Relaxed structures: Fm-3m Au(111) on F-43m ZnTe(111)A

9 cells of Au(111) on 4 of ZnTe(111)A, with [1-10] along [10-1]; the film is strained by −1.3% and −1.3% in the plane and +1.9% along its normal. The learned potential PET-MAD placed the film on the substrate, for up to three pairs of terminations. DFT then relaxed up to 6 Å on each side of the interface, with the rest of the substrate held and the rest of the film rigid, and the same atoms of each slab alone.

The interface (45 Au, 28 Te and 28 Zn atoms), relaxed in r2SCAN+rVV10:
101
Lattice="8.606 0 0 4.303 7.453 0 0 0 48" pbc="T T F"
Zn 4.48 4.846 6.625
Te 8.591 2.471 7.417
Te 10.942 6.079 7.432
Te 4.25 2.465 7.636
Te 6.422 6.269 7.587
Zn 8.791 7.333 8.295
Zn 6.592 3.674 8.511
Zn 8.577 0.162 8.553
Zn 10.587 3.662 8.554
Te 8.615 7.445 10.993
Te 6.452 3.727 11.123
Te 8.598 0 11.155
Te 10.753 3.731 11.162
Zn 2.152 1.242 11.977
Zn 6.455 1.242 11.977
Zn 4.303 4.969 11.977
Zn 8.606 4.969 11.977
Te 2.152 1.242 14.612
Te 6.455 1.242 14.612
Te 4.303 4.969 14.612
Te 8.606 4.969 14.612
Zn 4.303 2.484 15.49
Zn 8.606 2.484 15.49
Zn 6.455 6.211 15.49
Zn 10.758 6.211 15.49
Te 4.303 2.484 18.125
Te 8.606 2.484 18.125
Te 6.455 6.211 18.125
Te 10.758 6.211 18.125
Zn 0 0 19.003
Zn 4.303 0 19.003
Zn 2.152 3.726 19.003
Zn 6.455 3.726 19.003
Te 0 0 21.638
Te 4.303 0 21.638
Te 2.151 3.726 21.638
Te 6.455 3.726 21.638
Zn 2.152 1.242 22.517
Zn 6.455 1.242 22.517
Zn 4.303 4.969 22.517
Zn 8.606 4.969 22.517
Te 2.136 1.23 25.148
Te 6.472 1.235 25.144
Te 4.308 4.982 25.144
Te 8.609 4.967 25.16
Zn 4.302 2.48 25.922
Zn 10.748 6.202 26.041
Zn 8.606 2.497 26.051
Zn 6.468 6.199 26.053
Te 4.297 2.473 28.571
Te 8.609 2.288 28.69
Te 6.295 6.295 28.693
Te 10.973 6.325 28.672
Zn 6.545 3.766 29.298
Zn 10.649 3.805 29.294
Zn 8.63 7.309 29.29
Au 2.914 0.004 31.613
Au 5.786 0.004 31.598
Au 1.483 2.482 31.613
Au 4.351 2.485 31.596
Au 7.215 2.479 31.625
Au 2.919 4.968 31.603
Au 5.777 4.968 31.629
Au 0.047 0.001 31.655
Au 8.644 4.964 31.654
Au 1.432 0.802 34.046
Au 4.297 0.802 34.042
Au 7.155 0.793 34.048
Au 2.864 3.283 34.044
Au 5.723 3.279 34.048
Au 4.286 5.763 34.05
Au 8.595 3.276 34.075
Au 7.156 5.769 34.075
Au 10.028 5.766 34.071
Au 2.776 1.581 36.453
Au 5.644 1.581 36.453
Au 8.513 1.581 36.453
Au 4.21 4.065 36.453
Au 7.079 4.065 36.453
Au 9.947 4.065 36.453
Au 5.644 6.55 36.453
Au 8.513 6.55 36.453
Au 11.382 6.55 36.453
Au 4.21 2.414 38.873
Au 7.079 2.414 38.873
Au 9.948 2.414 38.873
Au 5.645 4.898 38.873
Au 8.513 4.898 38.873
Au 11.382 4.898 38.873
Au 7.079 7.383 38.873
Au 9.948 7.383 38.873
Au 12.816 7.383 38.873
Au 1.343 0.756 41.355
Au 4.212 0.756 41.355
Au 7.08 0.756 41.355
Au 2.777 3.241 41.355
Au 5.646 3.241 41.355
Au 8.515 3.241 41.355
Au 4.212 5.725 41.355
Au 7.08 5.725 41.355
Au 9.949 5.725 41.355

The slab of F-43m ZnTe(111)A alone (28 Te and 28 Zn atoms), relaxed in r2SCAN+rVV10:
56
Lattice="8.606 0 0 4.303 7.453 0 0 0 35.84" pbc="T T F"
Zn 4.48 4.846 6.863
Te 8.591 2.471 7.656
Te 10.942 6.079 7.67
Te 6.422 6.269 7.825
Te 4.25 2.465 7.875
Zn 8.791 7.333 8.533
Zn 6.592 3.674 8.749
Zn 8.577 0.162 8.791
Zn 10.587 3.662 8.792
Te 8.615 7.445 11.231
Te 8.598 0 11.394
Te 6.452 3.727 11.361
Te 10.753 3.731 11.4
Zn 2.152 1.242 12.215
Zn 6.455 1.242 12.215
Zn 4.303 4.969 12.215
Zn 8.606 4.969 12.215
Te 2.152 1.242 14.85
Te 6.455 1.242 14.85
Te 4.303 4.969 14.85
Te 8.606 4.969 14.85
Zn 4.303 2.484 15.728
Zn 8.606 2.484 15.728
Zn 6.455 6.211 15.728
Zn 10.758 6.211 15.728
Te 4.303 2.484 18.363
Te 8.606 2.484 18.363
Te 6.455 6.211 18.363
Te 10.758 6.211 18.363
Zn 0 0 19.242
Zn 4.303 0 19.242
Zn 2.152 3.726 19.242
Zn 6.455 3.726 19.242
Te 0 0 21.877
Te 4.303 0 21.877
Te 2.151 3.726 21.877
Te 6.455 3.726 21.877
Zn 2.152 1.242 22.755
Zn 6.455 1.242 22.755
Zn 4.303 4.969 22.755
Zn 8.606 4.969 22.755
Te 2.143 1.238 25.38
Te 6.458 1.241 25.38
Te 4.303 4.974 25.38
Te 8.608 4.97 25.409
Zn 4.297 2.482 26.231
Zn 8.602 2.473 26.313
Zn 6.443 6.214 26.312
Zn 10.766 6.217 26.313
Te 4.291 2.478 28.911
Te 8.597 2.261 28.959
Zn 6.59 3.804 28.976
Zn 10.594 3.826 28.976
Te 6.257 6.314 28.959
Te 10.975 6.337 28.958
Zn 8.61 7.264 28.977

The strained slab of Fm-3m Au(111) alone (45 Au atoms), relaxed in r2SCAN+rVV10:
45
Lattice="8.606 0 0 4.303 7.453 0 0 0 23.04" pbc="T T F"
Au 0.067 0.018 6.689
Au 2.936 0.018 6.689
Au 5.805 0.018 6.689
Au 1.502 2.502 6.689
Au 4.37 2.502 6.689
Au 7.239 2.502 6.689
Au 2.936 4.987 6.689
Au 5.805 4.987 6.689
Au 8.673 4.987 6.689
Au 1.487 0.839 9.122
Au 4.355 0.839 9.122
Au 7.224 0.838 9.122
Au 2.921 3.323 9.122
Au 5.79 3.323 9.122
Au 8.658 3.323 9.122
Au 4.355 5.807 9.122
Au 7.224 5.807 9.122
Au 10.092 5.807 9.122
Au 2.879 1.647 11.522
Au 5.748 1.647 11.522
Au 8.617 1.647 11.522
Au 4.314 4.131 11.522
Au 7.182 4.131 11.522
Au 10.051 4.131 11.522
Au 5.748 6.615 11.522
Au 8.617 6.615 11.522
Au 11.485 6.615 11.522
Au 1.445 2.479 13.943
Au 4.314 2.479 13.943
Au 7.182 2.479 13.943
Au 2.88 4.964 13.943
Au 5.748 4.964 13.943
Au 8.617 4.964 13.943
Au 4.314 7.448 13.943
Au 7.182 7.448 13.943
Au 10.051 7.448 13.943
Au 1.446 0.822 16.425
Au 4.315 0.822 16.425
Au 7.184 0.822 16.425
Au 2.881 3.306 16.425
Au 5.749 3.306 16.425
Au 8.618 3.306 16.425
Au 4.315 5.791 16.425
Au 7.184 5.791 16.425
Au 10.052 5.791 16.425

The interface (45 Au, 28 Te and 28 Zn atoms), relaxed in r2SCAN+rVV10:
101
Lattice="8.606 0 0 4.303 7.453 0 0 0 50.4" pbc="T T F"
Te 4.363 2.514 7.676
Te 8.567 2.516 7.675
Te 6.464 6.159 7.672
Zn 0.505 0.29 8.826
Zn 3.817 0.288 8.823
Zn 2.161 3.158 8.821
Zn 6.464 3.732 8.789
Te 6.459 3.728 11.414
Te 10.761 3.743 11.378
Te 8.62 7.446 11.382
Te 12.898 7.447 11.382
Zn 2.152 1.244 12.272
Zn 6.455 1.262 12.265
Zn 4.322 4.961 12.265
Zn 8.593 4.961 12.265
Te 2.152 1.242 14.9
Te 6.455 1.242 14.9
Te 4.303 4.969 14.9
Te 8.606 4.969 14.9
Zn 4.303 2.484 15.778
Zn 8.606 2.484 15.778
Zn 6.455 6.211 15.778
Zn 10.758 6.211 15.778
Te 4.303 2.484 18.413
Te 8.606 2.484 18.413
Te 6.455 6.211 18.413
Te 10.758 6.211 18.413
Zn 0 0 19.292
Zn 4.303 0 19.292
Zn 2.152 3.726 19.292
Zn 6.455 3.726 19.292
Te 0 0 21.927
Te 4.303 0 21.927
Te 2.151 3.726 21.927
Te 6.455 3.726 21.927
Zn 2.152 1.242 22.805
Zn 6.455 1.242 22.805
Zn 4.303 4.969 22.805
Zn 8.606 4.969 22.805
Te 2.152 1.242 25.44
Te 6.455 1.242 25.44
Te 4.303 4.969 25.44
Te 8.606 4.969 25.44
Zn 8.604 2.511 26.346
Zn 6.474 6.197 26.265
Zn 10.735 6.197 26.269
Zn 4.3 2.491 26.436
Zn 12.899 7.452 28.83
Te 6.578 6.107 28.884
Te 10.625 6.107 28.891
Te 8.613 2.587 29.002
Te 4.317 2.589 29.124
Zn 4.292 0.089 29.939
Zn 2.14 3.683 30.349
Zn 6.478 3.688 30.368
Te 4.324 6.958 31.4
Au 4.34 0.04 32.516
Au 2.938 2.6 32.639
Au 7.242 5.013 32.59
Au 10.068 4.99 32.637
Au 5.795 2.589 32.668
Au 8.644 2.584 32.903
Au 4.371 4.913 33.034
Au 1.722 0.226 33.172
Au 6.941 0.18 33.215
Au 8.576 5.904 35.155
Au 4.285 3.389 35.314
Au 7.144 3.43 35.298
Au 10.003 3.417 35.32
Au 5.665 0.948 35.415
Au 8.579 0.939 35.363
Au 2.882 0.952 35.429
Au 11.42 5.844 35.374
Au 5.729 5.882 35.354
Au 1.34 1.735 37.74
Au 4.208 1.735 37.74
Au 7.077 1.735 37.74
Au 2.774 4.22 37.74
Au 5.643 4.22 37.74
Au 8.511 4.22 37.74
Au 4.208 6.704 37.74
Au 7.077 6.704 37.74
Au 9.946 6.704 37.74
Au 1.34 0.084 40.161
Au 4.208 0.084 40.161
Au 7.077 0.084 40.161
Au 2.774 2.568 40.161
Au 5.643 2.568 40.161
Au 8.511 2.568 40.161
Au 4.208 5.053 40.161
Au 7.077 5.053 40.161
Au 9.946 5.053 40.161
Au 2.775 0.911 42.643
Au 5.644 0.911 42.643
Au 8.513 0.911 42.643
Au 4.21 3.395 42.643
Au 7.078 3.395 42.643
Au 9.947 3.395 42.643
Au 5.644 5.879 42.643
Au 8.513 5.879 42.643
Au 11.381 5.879 42.643
